Relaxed surfaces of Sr2ZnPSb (P-6m2)

Miller indices refer to the conventional cell with roughly a = 4.3 Å, c = 8.2 Å. A slab's termination, or an adsorbate's site, needn't be the most stable one. Unless it was free, the lattice is the bulk crystal's, which may come from another functional.

A (11-20) slab (6 P, 6 Sb, 12 Sr and 6 Zn atoms), relaxed in r2SCAN:
30
Lattice="7.6322 0 0 0 8.5137 0 0 0 26.4162" pbc="T T F"
Zn 6.637 0 7.141
Sr 3.753 1.771 7.579
Sr 3.753 6.743 7.579
Sb 5.56 4.257 7.891
P 1.372 0 8.068
Sb 2.917 4.257 9.472
Sr 7.541 2.22 9.678
Sr 7.541 6.294 9.678
P 4.967 0 10.141
Zn 2.49 0 10.16
Sb 6.665 4.257 12.016
Zn 6.33 0 12.148
Sr 3.944 2.348 12.072
Sr 3.944 6.166 12.072
P 1.22 0 12.191
P 5.036 0 14.225
Zn 2.514 0 14.268
Sr 0.128 2.348 14.344
Sr 0.128 6.166 14.344
Sb 2.849 4.257 14.4
P 1.151 0 16.275
Zn 6.306 0 16.256
Sr 3.725 2.22 16.738
Sr 3.725 6.294 16.738
Sb 6.733 4.257 16.945
P 5.189 0 18.348
Sb 1.743 4.257 18.525
Sr 7.569 1.771 18.837
Sr 7.569 6.743 18.837
Zn 2.821 0 19.275

A (11-21) slab (6 P, 6 Sb, 12 Sr and 6 Zn atoms), relaxed in r2SCAN with the first 12 atoms held:
30
Lattice="7.6322 0 0 3.8161 8.7942 0 0 0 27.7009" pbc="T T F"
Sr 7.632 1.097 11.469
Sb 2.544 3.017 11.966
Sr 7.632 4.937 12.463
P 5.088 7.138 13.032
Zn 10.176 7.138 13.032
Sr 3.816 0.545 13.602
Sb 6.36 2.465 14.099
Sr 3.816 4.385 14.596
Zn 6.36 6.586 15.165
P 8.904 6.586 15.165
Sr 3.816 8.787 15.735
Sb 2.544 1.913 16.232
Zn 10.688 8.319 8.241
Sr 7.778 6.411 8.431
P 5.408 8.158 9.107
Sb 1.573 3.538 9.28
Sr 3.995 1.321 9.372
Sb 6.385 3.621 9.47
Sr 3.882 5.727 10.315
Zn 6.39 7.662 11.122
P 8.84 7.653 11.162
Sr 7.577 3.717 17.02
P 5.021 6.052 17.032
Zn 10.205 6.032 17.089
Sr 7.735 8.128 17.868
Sr 3.941 3.382 18.753
Sb 6.387 1.215 18.858
P 9.248 5.475 19.095
Sr 3.893 7.311 19.82
Zn 6.965 5.747 20.042

A (10-11) slab (5 P, 5 Sb, 10 Sr and 5 Zn atoms), relaxed in r2SCAN with the first 10 atoms held:
25
Lattice="4.4065 0 0 2.2032 9.3298 0 0 0 31.3013" pbc="T T F"
P 4.406 6.728 12.574
Sr 2.203 4.134 12.805
Sb 4.406 1.803 13.154
Sr 2.203 8.283 14.665
Zn 4.406 5.688 14.896
P 2.203 5.167 16.056
Sr 4.406 2.573 16.287
Sb 2.203 0.242 16.637
Sr 4.406 6.722 18.147
Zn 2.203 4.127 18.378
Sr 4.406 1.833 7.794
Zn 4.406 8.912 7.905
Sb 2.203 3.552 9.321
Sr 4.406 5.891 9.351
P 2.203 8.253 9.382
Sr 2.203 0.619 11.088
Zn 2.203 7.332 11.523
P 4.406 3.724 19.362
Sr 2.203 1.03 19.724
Sb 2.203 8.02 20.344
Zn 4.406 2.669 21.54
Sr 2.203 5.099 21.728
P 2.203 2.222 22.556
Sb 4.406 7.2 22.798
Sr 4.406 0.178 23.402

A (10-10) slab (4 P, 4 Sb, 8 Sr and 4 Zn atoms), relaxed in r2SCAN with the first 7 atoms held:
20
Lattice="4.4065 0 0 0 8.5137 0 0 0 29.3925" pbc="T T F"
Sr 0 2.273 12.788
Sr 0 6.24 12.788
Zn 2.203 0 14.06
Sb 2.203 4.257 14.06
P 0 0 15.332
Sr 2.203 2.273 16.604
Sr 2.203 6.24 16.604
P 0 0 8.225
Sr 2.203 2.022 8.795
Sr 2.203 6.492 8.795
Sb 0 4.257 9.98
Zn 0 0 10.456
P 2.203 0 11.739
Zn 0 0 17.728
Sb 0 4.257 18.152
P 2.203 0 18.842
Sr 0 1.883 20.479
Sr 0 6.631 20.479
Sb 2.203 4.257 20.683
Zn 2.203 0 22.289
